Relaxed surfaces of HgMg2F6 (P42/mnm)

Miller indices refer to the conventional cell with roughly a = 4.9 Å, c = 9.7 Å. A slab's termination, or an adsorbate's site, needn't be the most stable one. Unless it was free, the lattice is the bulk crystal's, which may come from another functional.

A (100) slab (36 F, 6 Hg and 12 Mg atoms), relaxed in r2SCAN:
54
Lattice="4.851 0 0 0 9.6769 0 0 0 28.4873" pbc="T T F"
F 0.531 1.888 7.051
F 0.531 7.789 7.051
F 0.855 4.838 7.43
Hg 4.843 0 7.907
Mg 0.122 3.282 8.293
Mg 0.122 6.395 8.293
F 3.798 1.81 9.081
F 3.945 4.838 9.06
F 3.798 7.867 9.081
F 1.553 0 9.719
F 1.449 3.03 9.662
F 1.449 6.647 9.662
Mg 2.464 1.593 10.554
Mg 2.464 8.084 10.554
Hg 2.518 4.838 10.747
F 3.321 0 11.402
F 3.55 2.958 11.581
F 3.55 6.719 11.581
F 1.117 1.819 12.045
F 1.117 7.858 12.045
F 0.868 4.838 12.207
Hg 0.065 0 12.974
Mg 0.036 3.192 13.042
Mg 0.036 6.484 13.042
F 3.966 4.838 13.807
F 3.858 1.793 14.033
F 3.858 7.884 14.033
F 1.433 3.046 14.454
F 1.433 6.631 14.454
F 1.54 0 14.681
Mg 2.461 1.646 15.445
Mg 2.461 8.031 15.445
Hg 2.49 4.838 15.513
F 3.294 0 16.281
F 3.542 3.02 16.442
F 3.542 6.657 16.442
F 1.124 1.881 16.906
F 1.124 7.796 16.906
F 0.895 4.838 17.085
Hg 0.093 0 17.74
Mg 0.039 3.246 17.933
Mg 0.039 6.431 17.933
F 3.874 1.808 18.826
F 3.979 4.838 18.768
F 3.874 7.869 18.826
F 1.519 0 19.427
F 1.372 3.029 19.406
F 1.372 6.648 19.406
Mg 2.548 1.557 20.195
Mg 2.548 8.12 20.195
Hg 2.418 4.838 20.581
F 3.28 0 21.057
F 2.956 2.951 21.436
F 2.956 6.726 21.436

A (101) slab (36 F, 6 Hg and 12 Mg atoms), relaxed in r2SCAN:
54
Lattice="4.851 0 0 0 10.8247 0 0 0 27.5245" pbc="T T F"
F 0.54 10.51 7.235
F 3.594 6.858 7.253
Hg 4.53 8.65 7.426
F 0.919 2.418 8.648
F 1.566 7.935 8.713
Mg 0.073 0.73 8.871
F 3.642 4.599 8.906
Mg 2.61 6.168 8.858
F 3.551 10.117 9
F 1.148 5.372 9.822
Mg 0.106 3.636 9.963
F 3.493 7.389 10.109
F 1.234 10.636 10.075
F 3.972 1.855 10.182
Mg 2.389 9.051 10.227
F 1.435 3.198 11.467
Hg 2.451 1.13 11.596
F 3.877 4.392 11.618
Hg 0.003 6.398 11.644
F 1.068 8.448 11.564
F 3.476 9.85 11.713
F 0.953 0.336 13.047
Mg 2.495 3.931 13.007
F 1.667 5.763 12.997
Mg 0.036 9.341 13.031
F 3.536 2.254 13.329
F 3.834 7.658 13.289
F 1.11 3.114 14.196
F 1.408 8.534 14.236
Mg 0.069 1.436 14.517
F 3.379 5.032 14.478
Mg 2.461 6.851 14.493
F 4.092 10.429 14.528
F 1.051 6.343 15.812
F 1.452 0.975 15.907
Hg 0.025 4.238 15.929
Hg 2.429 9.794 15.88
F 3.494 7.744 15.96
F 3.861 2.169 16.057
F 1.547 3.512 17.343
Mg 4.814 7.141 17.297
F 3.659 5.557 17.45
F 1.067 8.803 17.415
Mg 2.532 1.732 17.562
F 3.574 10.82 17.702
F 1.126 6.075 18.525
F 1.216 0.769 18.618
Mg 2.498 4.638 18.654
Mg 0.185 10.024 18.667
F 3.991 8.257 18.811
F 3.345 2.949 18.877
Hg 2.105 7.542 20.099
F 2.965 5.683 20.29
F 1.169 9.334 20.271

A (103) slab (48 F, 8 Hg and 16 Mg atoms), relaxed in r2SCAN:
72
Lattice="4.851 0 0 0 17.4766 0 0 0 24.2752" pbc="T T F"
F 3.642 7.538 7.247
F 3.634 16.276 7.247
F 4.175 1.977 7.329
F 3.101 10.715 7.329
F 3.484 4.764 7.641
F 3.792 13.503 7.641
Hg 2.627 0.576 8.023
Hg 4.65 9.315 8.023
Mg 2.547 6.316 8.225
Mg 4.73 15.054 8.225
Mg 4.797 3.508 8.272
Mg 2.479 12.246 8.272
F 1.021 5.164 8.65
F 1.404 13.902 8.65
F 1.462 8.012 8.926
F 0.963 16.75 8.926
F 1.549 2.453 8.966
F 0.876 11.192 8.966
F 3.963 3.44 10.035
F 3.172 6.631 10.048
F 3.313 12.178 10.035
F 4.104 15.369 10.048
F 3.48 0.766 10.225
F 3.796 9.505 10.225
Mg 2.457 2.394 10.788
Hg 0.052 5.4 10.801
Mg 2.324 8.295 10.778
Mg 4.819 11.133 10.788
Hg 2.373 14.138 10.801
Mg 0.101 17.033 10.778
F 1.023 1.195 11.388
F 1.402 9.933 11.388
F 1.669 4.086 11.587
F 0.756 12.824 11.587
F 0.894 7.276 11.732
F 1.531 16.015 11.732
F 3.32 8.139 12.543
F 3.957 16.877 12.543
F 3.182 2.591 12.688
F 4.095 11.329 12.688
F 3.828 5.482 12.887
F 3.449 14.22 12.887
Hg 4.799 1.277 13.474
Mg 2.394 4.283 13.487
Mg 4.75 7.12 13.497
Hg 2.478 10.015 13.474
Mg 0.032 13.021 13.487
Mg 2.527 15.858 13.497
F 1.371 5.911 14.05
F 1.055 14.649 14.05
F 1.679 0.046 14.227
F 0.888 3.237 14.241
F 0.747 8.784 14.227
F 1.538 11.976 14.241
F 3.302 4.224 15.309
F 3.888 7.403 15.35
F 3.975 12.962 15.309
F 3.389 16.142 15.35
F 3.83 1.513 15.626
F 3.447 10.251 15.626
Mg 0.054 3.169 16.003
Mg 2.372 11.907 16.003
Mg 2.304 0.361 16.05
Mg 0.121 9.099 16.05
Hg 2.224 6.1 16.252
Hg 0.201 14.839 16.252
F 1.367 1.912 16.634
F 1.059 10.651 16.634
F 0.676 4.7 16.946
F 1.75 13.438 16.946
F 1.217 7.877 17.028
F 1.209 16.616 17.028
